Relaxed structures: P41212 Ti5Si4(100) on R-3m RbErS2(0001)

1 cell of Ti5Si4(100) on 6 of RbErS2(0001), with [010] along [1-100]; the film is strained by +3.7% and −1.2% in the plane and −0.7% along its normal. The learned potential PET-MAD placed the film on the substrate, for up to three pairs of terminations. DFT then relaxed up to 6 Å on each side of the interface, with the rest of the substrate held and the rest of the film rigid, and the same atoms of each slab alone.

The interface (18 Er, 18 Rb, 36 S, 32 Si and 40 Ti atoms), relaxed in r2SCAN+rVV10:
144
Lattice="-5.9989 -3.4635 0 5.9989 -10.3904 0 0 0 51.84" pbc="T T F"
Rb 1.977 -10.403 6.72
Rb -0.022 -6.94 6.72
Rb -2.022 -3.477 6.72
S -0.001 -11.543 8.804
S 3.993 -11.547 8.783
S -2.001 -8.079 8.804
S 1.993 -8.083 8.783
S -4.001 -4.616 8.804
S -0.007 -4.62 8.783
Er 1.978 -12.71 10.297
Er -0.021 -9.246 10.297
Er 4.009 -9.231 10.262
Er -2.021 -5.783 10.297
Er 2.01 -5.767 10.262
Er 0.01 -2.304 10.262
S 2.009 -10.382 11.782
S 5.984 -10.396 11.782
S 0.009 -6.919 11.782
S 3.984 -6.933 11.782
S -1.99 -3.455 11.782
S 1.985 -3.469 11.782
Rb 0 -11.545 14.101
Rb -2 -8.082 14.101
Rb 2 -8.082 14.101
Rb -3.999 -4.618 14.101
Rb 0 -4.618 14.101
Rb -2 -1.155 14.101
S 0 -9.236 16.444
S 3.999 -9.236 16.444
S -2 -5.772 16.444
S 2 -5.772 16.444
S -3.999 -2.309 16.444
S 0 -2.309 16.444
Er 2 -10.39 17.905
Er 0 -6.927 17.905
Er 3.999 -6.927 17.905
Er -2 -3.464 17.905
Er 2 -3.463 17.905
Er 0 0 17.905
S 0 -11.545 19.366
S -2 -8.082 19.366
S 2 -8.082 19.366
S -3.999 -4.618 19.366
S 0 -4.618 19.366
S -2 -1.155 19.366
Rb 0 -9.236 21.709
Rb 3.999 -9.236 21.709
Rb -2 -5.772 21.709
Rb 2 -5.772 21.709
Rb -3.999 -2.309 21.709
Rb 0 -2.309 21.709
S -1.986 -10.377 24.038
S 2.002 -10.389 24.033
S -3.987 -6.918 24.047
S -0.015 -6.933 24.036
S -2.008 -3.464 24.043
S -5.973 -3.447 24.043
Er 0.006 -11.533 25.527
Er 4.026 -11.528 25.495
Er -2.024 -8.101 25.542
Er 2.012 -8.055 25.496
Er -4.006 -4.618 25.536
Er 0.026 -4.62 25.504
S 4.027 -9.217 26.907
S -1.986 -5.785 26.948
S 0.008 -2.303 26.925
S 2.014 -12.668 26.993
S 0.011 -9.218 26.956
S 1.979 -5.787 26.976
Rb 2.113 -10.199 29.032
Rb -1.927 -3.519 28.988
Rb -0.089 -6.986 29.203
Si 0.739 -1.723 31.249
Ti 0.827 -13.053 31.63
Ti -1.746 -1.703 31.989
Si -0.591 -10.964 32.512
Ti -3.062 -4.687 32.505
Ti 1.922 -10.467 32.726
Si 4.534 -9.718 32.814
Ti 0.943 -3.696 32.904
Si -2.339 -7.076 33.028
Si 0.926 -6.539 33.511
Si -3.725 -2.449 33.611
Ti 3.062 -7.905 33.829
Ti 0.422 -0.936 33.814
Ti -0.42 -8.892 34.028
Si -1.392 -3.209 33.993
Si -3.637 -5.884 34.673
Ti 0.204 -11.935 34.947
Ti 3.797 -11.197 34.86
Ti 2.533 -4.978 34.908
Ti -0.988 -5.678 34.99
Si 1.765 -9.702 35.18
Si -1.885 -10.329 35.832
Ti 0.17 -2.792 35.912
Ti -3.464 -3.624 35.979
Ti 1.351 -7.342 36.056
Si -1.292 -8 36.281
Si -0.246 -0.23 36.291
Si 2.24 -11.396 36.865
Si 1.001 -4.971 36.925
Ti -3.135 -6.478 37.125
Ti 0.214 -9.799 37.224
Ti 3.657 -9.017 37.189
Si -1.334 -4.343 37.285
Si -5.014 -4.96 37.941
Ti -0.49 -6.628 38.211
Ti 3.137 -5.872 38.226
Ti -1.713 -1.752 38.242
Ti 0.752 -12.828 38.261
Si 1.57 -8.093 38.53
Si -0.81 -10.967 39.186
Ti -2.862 -4.626 39.224
Ti 0.758 -3.769 39.267
Ti 1.946 -10.472 39.366
Si 4.561 -9.844 39.541
Si -2.476 -7.182 39.608
Si 1.102 -6.382 40.171
Si -3.665 -2.435 40.189
Ti 0.459 -0.929 40.405
Ti -0.358 -8.767 40.484
Ti 3.104 -8.024 40.559
Si -1.347 -3.081 40.616
Si -3.716 -5.925 41.288
Ti 0.177 -11.934 41.475
Ti -0.997 -5.711 41.534
Ti 3.834 -11.175 41.566
Ti 2.563 -4.971 41.62
Si 1.697 -9.733 41.807
Ti -3.329 -3.635 42.417
Si -1.782 -10.348 42.484
Ti 1.366 -7.314 42.643
Ti 0.071 -2.716 42.602
Si -1.233 -7.969 42.852
Si -0.037 -0.176 42.926
Si 2.083 -11.474 43.415
Ti 3.513 -9.141 43.567
Ti -3.134 -6.46 43.748
Si 0.932 -4.876 43.65
Ti 0.327 -9.695 43.949
Si -1.433 -4.518 43.961
Ti 3.113 -5.832 44.511
Ti -0.387 -6.796 44.818
Si 1.836 -7.987 45.139

The strained slab of P41212 Ti5Si4(100) alone (32 Si and 40 Ti atoms), relaxed in r2SCAN+rVV10:
72
Lattice="-5.9989 -3.4635 0 5.9989 -10.3904 0 0 0 26.88" pbc="T T F"
Si 0.755 -1.681 6.468
Ti 0.831 -13.013 6.858
Ti -1.741 -1.687 7.144
Si -0.597 -10.955 7.741
Ti -3.032 -4.668 7.694
Ti 1.925 -10.441 7.897
Si 4.542 -9.712 8.037
Ti 0.964 -3.68 8.094
Si -2.345 -7.061 8.241
Si 0.932 -6.53 8.733
Si -3.706 -2.425 8.808
Ti 3.061 -7.893 9.034
Ti 0.431 -0.915 9.018
Ti -0.414 -8.867 9.236
Si -1.372 -3.18 9.174
Si -3.632 -5.863 9.872
Ti 0.21 -11.928 10.149
Ti 3.805 -11.184 10.066
Ti 2.531 -4.959 10.115
Ti -0.984 -5.661 10.187
Si 1.767 -9.692 10.374
Si -1.882 -10.312 11.036
Ti 0.174 -2.776 11.111
Ti -3.456 -3.604 11.179
Ti 1.356 -7.33 11.266
Si -1.29 -7.983 11.486
Si -0.241 -0.216 11.497
Si 2.244 -11.38 12.067
Si 1.002 -4.955 12.13
Ti -3.132 -6.461 12.329
Ti 0.218 -9.784 12.426
Ti 3.659 -9.003 12.39
Si -1.33 -4.327 12.488
Si -5.011 -4.944 13.144
Ti -0.487 -6.611 13.414
Ti 3.14 -5.855 13.429
Ti -1.71 -1.736 13.445
Ti 0.756 -12.811 13.464
Si 1.573 -8.076 13.732
Si -0.807 -10.95 14.389
Ti -2.859 -4.61 14.427
Ti 0.761 -3.752 14.47
Ti 1.949 -10.456 14.569
Si 4.564 -9.828 14.744
Si -2.473 -7.166 14.811
Si 1.105 -6.366 15.374
Si -3.662 -2.418 15.392
Ti 0.463 -0.913 15.607
Ti -0.355 -8.751 15.686
Ti 3.107 -8.008 15.762
Si -1.344 -3.064 15.819
Si -3.713 -5.908 16.49
Ti 0.18 -11.917 16.677
Ti -0.994 -5.694 16.737
Ti 3.838 -11.159 16.769
Ti 2.567 -4.955 16.822
Si 1.7 -9.716 17.01
Ti -3.326 -3.618 17.62
Si -1.778 -10.331 17.687
Ti 1.369 -7.297 17.846
Ti 0.075 -2.699 17.805
Si -1.23 -7.952 18.055
Si -0.034 -0.16 18.129
Si 2.087 -11.457 18.618
Ti 3.516 -9.125 18.77
Si 0.935 -4.859 18.853
Ti -3.131 -6.443 18.95
Ti 0.331 -9.678 19.151
Si -1.429 -4.502 19.164
Ti 3.116 -5.816 19.714
Ti -0.383 -6.78 20.021
Si 1.839 -7.971 20.341

The interface (18 Er, 18 Rb, 36 S, 32 Si and 40 Ti atoms), relaxed in r2SCAN+rVV10:
144
Lattice="-5.9989 -3.4635 0 5.9989 -10.3904 0 0 0 50.4" pbc="T T F"
Rb 1.977 -10.403 6.505
Rb -0.022 -6.94 6.505
Rb -2.022 -3.477 6.505
S -0.001 -11.543 8.589
S 3.993 -11.547 8.568
S -2.001 -8.079 8.589
S 1.993 -8.083 8.568
S -4.001 -4.616 8.589
S -0.007 -4.62 8.568
Er 4.009 -9.231 10.047
Er 2.01 -5.767 10.047
Er 0.01 -2.304 10.047
Er 1.978 -12.71 10.082
Er -0.021 -9.246 10.082
Er -2.021 -5.783 10.082
S 2.009 -10.382 11.567
S 5.984 -10.396 11.567
S 0.009 -6.919 11.567
S 3.984 -6.933 11.567
S -1.99 -3.455 11.567
S 1.985 -3.469 11.567
Rb 0 -11.545 13.886
Rb -2 -8.082 13.886
Rb 2 -8.082 13.886
Rb -3.999 -4.618 13.886
Rb 0 -4.618 13.886
Rb -2 -1.155 13.886
S 0 -9.236 16.229
S 3.999 -9.236 16.229
S -2 -5.772 16.229
S 2 -5.772 16.229
S -3.999 -2.309 16.229
S 0 -2.309 16.229
Er 2 -10.39 17.69
Er 0 -6.927 17.69
Er 3.999 -6.927 17.69
Er -2 -3.464 17.69
Er 2 -3.463 17.69
Er 0 0 17.69
S 0 -11.545 19.151
S -2 -8.082 19.151
S 2 -8.082 19.151
S -3.999 -4.618 19.151
S 0 -4.618 19.151
S -2 -1.155 19.151
Rb 0 -9.236 21.494
Rb 3.999 -9.236 21.494
Rb -2 -5.772 21.494
Rb 2 -5.772 21.494
Rb -3.999 -2.309 21.494
Rb 0 -2.309 21.494
S 0.025 -13.835 23.814
S 1.986 -10.378 23.831
S -3.958 -6.929 23.832
S -1.984 -3.473 23.811
S -1.983 -10.377 23.851
S 0.005 -6.941 23.85
Er -0.016 -11.556 25.317
Er 2.029 -8.072 25.313
Er -3.979 -4.63 25.302
Er 0.037 -4.605 25.293
Er -1.966 -1.138 25.252
Er -1.994 -8.075 25.353
S 2.025 -5.764 26.73
S -3.975 -2.311 26.69
S 0.028 -2.285 26.679
S 0.009 -9.253 26.813
S 4.005 -9.253 26.756
S -1.966 -5.742 26.792
Rb 2.017 -10.546 28.82
Rb -1.898 -3.258 28.809
Rb 0.152 -6.891 28.887
Ti -1.095 -10.022 31.303
Si 1.214 -2.365 31.422
Ti -2.225 -5.369 31.61
Si 0.492 -4.582 31.594
Si -0.425 -12.385 31.801
Ti 2.868 -9.071 31.847
Si 2.853 -11.783 32.296
Si -1.869 -7.778 32.253
Ti 2.365 -6.222 32.477
Si 0.482 -8.455 32.617
Ti -1.045 -2.843 32.638
Ti -4.476 -3.752 32.816
Si 4.272 -7.668 33.447
Ti -0.316 -6.077 33.553
Ti 4.449 -10.235 33.708
Ti 0.915 -10.938 33.761
Ti -3.842 -6.808 33.766
Si -2.327 -4.584 33.991
Ti 2.049 -8.076 34.604
Si 0.03 -1.746 34.602
Ti -1.521 -8.873 34.706
Ti -2.759 -2.212 34.823
Si 1.647 -5.529 35.022
Si 0.613 -13.261 35.051
Si -1.847 -6.284 35.62
Si 2.903 -10.227 35.702
Ti 4.776 -8.276 35.891
Ti -0.433 -3.905 35.939
Ti -3.885 -4.681 35.998
Si 0.586 -9.582 36.068
Si 2.888 -6.773 36.695
Ti 1.413 -11.904 36.965
Ti -3.344 -7.713 37.015
Ti 0.19 -7.028 36.996
Ti -0.959 -0.757 36.98
Si -2.526 -2.978 37.283
Si 1.092 -2.389 37.94
Ti -0.96 -9.902 37.978
Ti 2.661 -9.045 38.021
Ti -2.151 -5.358 38.12
Si 0.458 -4.731 38.292
Si -0.556 -12.454 38.362
Si 2.996 -11.653 38.933
Si -1.787 -7.736 38.96
Ti 2.353 -6.217 39.134
Ti -4.457 -3.647 39.254
Ti -0.995 -2.905 39.305
Si 0.549 -8.358 39.36
Si 4.227 -7.718 40.037
Ti -3.91 -6.802 40.217
Ti 0.922 -10.933 40.339
Ti -0.345 -6.093 40.261
Ti 4.472 -10.238 40.36
Si -2.398 -4.596 40.577
Si 0.125 -1.735 41.189
Ti -1.509 -8.895 41.298
Ti 2.058 -8.026 41.32
Ti -2.723 -2.198 41.405
Si 1.694 -5.453 41.534
Si 0.66 -13.211 41.635
Si -1.986 -6.371 42.236
Ti -0.473 -4.006 42.326
Si 2.897 -10.18 42.395
Ti -1.204 -11.686 42.54
Ti -3.828 -4.592 42.7
Si 0.531 -9.687 42.797
Ti 0.321 -6.848 43.169
Si 2.916 -6.492 43.294
Ti -0.924 -0.793 43.287
Ti 2.203 -4.059 43.498
Ti 1.578 -12.042 43.595
Si -2.245 -2.931 43.896

The strained slab of P41212 Ti5Si4(100) alone (32 Si and 40 Ti atoms), relaxed in r2SCAN+rVV10:
72
Lattice="-5.9989 -3.4635 0 5.9989 -10.3904 0 0 0 25.6" pbc="T T F"
Ti -0.981 -9.982 6.532
Si 1.291 -2.377 6.574
Ti -2.157 -5.309 6.717
Si 0.532 -4.581 6.713
Si -0.409 -12.386 6.96
Ti 2.872 -9.094 6.96
Si -1.855 -7.744 7.39
Si 2.858 -11.783 7.451
Ti 2.393 -6.206 7.627
Si 0.528 -8.413 7.809
Ti -1.007 -2.818 7.756
Ti -4.464 -3.753 7.966
Si 4.278 -7.675 8.593
Ti -0.288 -6.046 8.69
Ti 0.928 -10.926 8.92
Ti 4.458 -10.236 8.852
Ti -3.825 -6.797 8.932
Si -2.3 -4.565 9.12
Si 0.046 -1.74 9.747
Ti -1.498 -8.864 9.842
Ti 2.081 -8.064 9.771
Ti -2.741 -2.204 9.971
Si 0.628 -13.255 10.2
Si 1.67 -5.518 10.171
Si -1.823 -6.272 10.76
Si 2.922 -10.221 10.852
Ti -1.206 -11.732 11.039
Ti -3.861 -4.671 11.138
Ti -0.41 -3.893 11.086
Si 0.605 -9.568 11.219
Si 2.909 -6.76 11.842
Ti 1.434 -11.891 12.112
Ti 0.211 -7.016 12.143
Ti -0.939 -0.744 12.127
Ti -3.323 -7.7 12.162
Si -2.505 -2.966 12.431
Ti -0.939 -9.889 13.125
Si 1.113 -2.376 13.088
Ti 2.682 -9.032 13.168
Ti -2.13 -5.345 13.267
Si 0.479 -4.718 13.44
Si -0.535 -12.441 13.51
Si 3.017 -11.64 14.08
Si -1.767 -7.723 14.107
Ti 2.374 -6.204 14.282
Ti -4.437 -3.634 14.402
Si 0.57 -8.345 14.508
Ti -0.974 -2.892 14.453
Si 4.248 -7.705 15.184
Ti -3.89 -6.788 15.364
Ti -0.324 -6.08 15.409
Ti 0.943 -10.92 15.486
Ti 4.493 -10.225 15.508
Si -2.377 -4.583 15.724
Si 0.146 -1.722 16.337
Ti -1.488 -8.882 16.446
Ti 2.079 -8.013 16.468
Ti -2.702 -2.185 16.552
Si 1.715 -5.441 16.681
Si 0.681 -13.198 16.782
Si -1.965 -6.358 17.383
Si 2.918 -10.167 17.542
Ti -0.453 -3.993 17.473
Ti -1.183 -11.673 17.687
Ti -3.807 -4.579 17.848
Si 0.551 -9.674 17.945
Ti 0.342 -6.835 18.317
Si 2.937 -6.479 18.442
Ti -0.903 -0.78 18.434
Ti 2.224 -4.046 18.645
Ti 1.599 -12.029 18.742
Si -2.224 -2.918 19.043

The interface (18 Er, 18 Rb, 36 S, 32 Si and 40 Ti atoms), relaxed in r2SCAN+rVV10:
144
Lattice="-5.9989 -3.4635 0 5.9989 -10.3904 0 0 0 51.2" pbc="T T F"
Rb 1.977 -10.403 6.754
Rb -0.022 -6.94 6.754
Rb -2.022 -3.477 6.754
S -0.001 -11.543 8.837
S 3.993 -11.547 8.817
S -2.001 -8.079 8.837
S 1.993 -8.083 8.817
S -4.001 -4.616 8.837
S -0.007 -4.62 8.817
Er 1.978 -12.71 10.33
Er -0.021 -9.246 10.33
Er 4.009 -9.231 10.296
Er -2.021 -5.783 10.33
Er 2.01 -5.767 10.296
Er 0.01 -2.304 10.296
S 2.009 -10.382 11.816
S 5.984 -10.396 11.816
S 0.009 -6.919 11.816
S 3.984 -6.933 11.816
S -1.99 -3.455 11.816
S 1.985 -3.469 11.816
Rb 0 -11.545 14.134
Rb -2 -8.082 14.134
Rb 2 -8.082 14.134
Rb -3.999 -4.618 14.134
Rb 0 -4.618 14.134
Rb -2 -1.155 14.134
S 0 -9.236 16.477
S 3.999 -9.236 16.477
S -2 -5.772 16.477
S 2 -5.772 16.477
S -3.999 -2.309 16.477
S 0 -2.309 16.477
Er 2 -10.39 17.938
Er 0 -6.927 17.938
Er 3.999 -6.927 17.938
Er -2 -3.464 17.938
Er 2 -3.463 17.938
Er 0 0 17.938
S 0 -11.545 19.399
S -2 -8.082 19.399
S 2 -8.082 19.399
S -3.999 -4.618 19.399
S 0 -4.618 19.399
S -2 -1.155 19.399
Rb 0 -9.236 21.742
Rb 3.999 -9.236 21.742
Rb -2 -5.772 21.742
Rb 2 -5.772 21.742
Rb -3.999 -2.309 21.742
Rb 0 -2.309 21.742
S 1.987 -10.405 24.075
S -3.995 -6.93 24.07
S -0.015 -6.939 24.071
S 4 -6.934 24.073
S -2.01 -3.476 24.074
S 0.002 -0.004 24.075
Er 2.009 -8.082 25.533
Er 0.011 -4.62 25.537
Er -1.989 -1.154 25.541
Er -0.024 -11.572 25.559
Er -2.027 -8.098 25.557
Er -4.012 -4.636 25.563
S -0.011 -9.246 26.962
S 3.982 -9.246 27
S -1.995 -5.787 26.998
S 1.99 -5.784 26.985
S -4 -2.32 26.98
S 0.005 -2.317 26.964
Rb 1.915 -10.424 29.091
Rb 0.012 -7.008 29.097
Rb -1.944 -3.442 29.103
Si -1.953 -1.427 31.956
Ti 4.097 -9.31 32.287
Ti -3.148 -5.884 32.395
Ti 1.542 -11.94 32.616
Si -1.371 -7.673 32.577
Ti 0.235 -5.615 32.764
Si 2.549 -7.22 33.085
Ti 0.294 -0.909 33.166
Ti -0.857 -10.186 33.336
Si 1.809 -9.531 33.436
Ti -1.86 -3.521 33.519
Si 0.951 -3.383 33.662
Si -0.449 -12.559 34.263
Si -1.692 -6.125 34.362
Ti 3.697 -11.053 34.473
Ti 0.36 -7.728 34.547
Ti 2.889 -5.049 34.561
Si -4.134 -2.925 34.706
Si -0.392 -2.139 35.314
Ti 1.068 -10.914 35.514
Ti 3.454 -8.194 35.556
Ti -0.116 -4.666 35.63
Ti -3.735 -5.403 35.655
Si -0.998 -9.455 35.862
Si 1.405 -6.589 36.522
Ti 5.821 -10.275 36.629
Ti -2.553 -2.52 36.59
Ti -1.349 -7.067 36.752
Si 3.042 -10.346 36.95
Si 2.032 -4.254 36.923
Si -0.493 -11.14 37.536
Si -1.701 -4.688 37.606
Ti 0.152 -2.754 37.78
Ti 0.952 -8.765 37.878
Ti 3.489 -6.054 37.921
Si -4.043 -4.076 37.958
Si -1.724 -1.23 38.614
Ti 1.577 -11.876 38.915
Ti 4.042 -9.097 38.934
Ti -3.199 -6.361 38.884
Ti 0.428 -5.604 38.9
Si -1.139 -7.826 39.203
Si 2.461 -7.227 39.833
Ti -1.955 -3.518 39.937
Ti 0.431 -0.917 39.884
Ti -0.763 -10.205 39.991
Si 1.852 -9.573 40.195
Si 0.816 -3.477 40.289
Si -0.379 -12.563 40.84
Si -1.582 -6.133 40.875
Ti 3.742 -11.058 41.059
Ti -3.073 -8.495 41.176
Ti 0.41 -7.755 41.253
Si -4.059 -2.826 41.276
Si -0.437 -2.213 41.922
Ti 3.455 -8.206 42.12
Ti -3.727 -5.462 42.119
Ti 1.12 -10.92 42.182
Si -1.018 -9.477 42.43
Ti -0.126 -4.694 42.352
Ti 5.932 -10.325 43.056
Si 1.484 -6.598 43.225
Ti -2.611 -2.488 43.26
Ti -1.309 -7.12 43.399
Si 3.238 -10.313 43.568
Si 2.146 -4.151 43.634
Si -0.604 -11.237 44.063
Ti 0.885 -8.971 44.072
Si -1.858 -4.703 44.255
Ti 0.129 -2.694 44.326
Ti -2.386 -9.521 44.486
Si -4.154 -4.231 44.487

The strained slab of P41212 Ti5Si4(100) alone (32 Si and 40 Ti atoms), relaxed in r2SCAN+rVV10:
72
Lattice="-5.9989 -3.4635 0 5.9989 -10.3904 0 0 0 25.6" pbc="T T F"
Si -1.95 -1.48 6.484
Ti 4.038 -9.359 6.849
Ti -3.163 -5.87 6.97
Ti 1.547 -11.944 7.139
Si -1.395 -7.68 7.132
Ti 0.23 -5.645 7.288
Si 2.539 -7.242 7.665
Ti 0.271 -0.931 7.724
Ti -0.876 -10.194 7.896
Si 1.783 -9.55 8.023
Ti -1.859 -3.529 8.085
Si 0.94 -3.408 8.212
Si -0.465 -12.572 8.799
Si -1.695 -6.131 8.917
Ti 3.68 -11.079 9.021
Ti 0.339 -7.739 9.104
Ti 2.882 -5.059 9.123
Si -4.145 -2.937 9.243
Si -0.402 -2.155 9.873
Ti 1.049 -10.942 10.079
Ti 3.444 -8.211 10.121
Ti -3.744 -5.416 10.208
Ti -0.125 -4.68 10.191
Si -1.01 -9.469 10.422
Si 1.394 -6.603 11.078
Ti -2.571 -2.535 11.142
Ti 5.809 -10.287 11.18
Ti -1.362 -7.08 11.309
Si 3.028 -10.363 11.504
Si 2.02 -4.266 11.48
Si -0.507 -11.154 12.092
Si -1.715 -4.702 12.162
Ti 0.138 -2.767 12.337
Ti 0.938 -8.779 12.434
Ti 3.475 -6.068 12.477
Si -4.057 -4.09 12.515
Si -1.738 -1.243 13.17
Ti -3.213 -6.374 13.44
Ti 1.563 -11.889 13.472
Ti 4.028 -9.111 13.491
Ti 0.413 -5.618 13.456
Si -1.153 -7.84 13.759
Si 2.447 -7.241 14.389
Ti 0.417 -0.93 14.44
Ti -0.777 -10.219 14.547
Ti -1.969 -3.532 14.493
Si 1.838 -9.587 14.751
Si 0.802 -3.491 14.845
Si -0.393 -12.577 15.397
Si -1.596 -6.146 15.431
Ti 3.727 -11.072 15.615
Ti 2.912 -5.045 15.732
Ti 0.396 -7.769 15.81
Si -4.073 -2.84 15.832
Si -0.451 -2.227 16.478
Ti 1.106 -10.934 16.738
Ti 3.441 -8.22 16.676
Ti -3.741 -5.476 16.675
Ti -0.141 -4.707 16.908
Si -1.032 -9.491 16.986
Ti 5.917 -10.338 17.613
Si 1.47 -6.612 17.781
Ti -2.626 -2.502 17.816
Ti -1.323 -7.133 17.956
Si 3.224 -10.327 18.125
Si 2.132 -4.165 18.191
Si -0.618 -11.25 18.619
Ti 0.871 -8.985 18.629
Si -1.873 -4.717 18.811
Ti 0.115 -2.707 18.883
Ti -2.4 -9.535 19.042
Si -4.169 -4.245 19.044
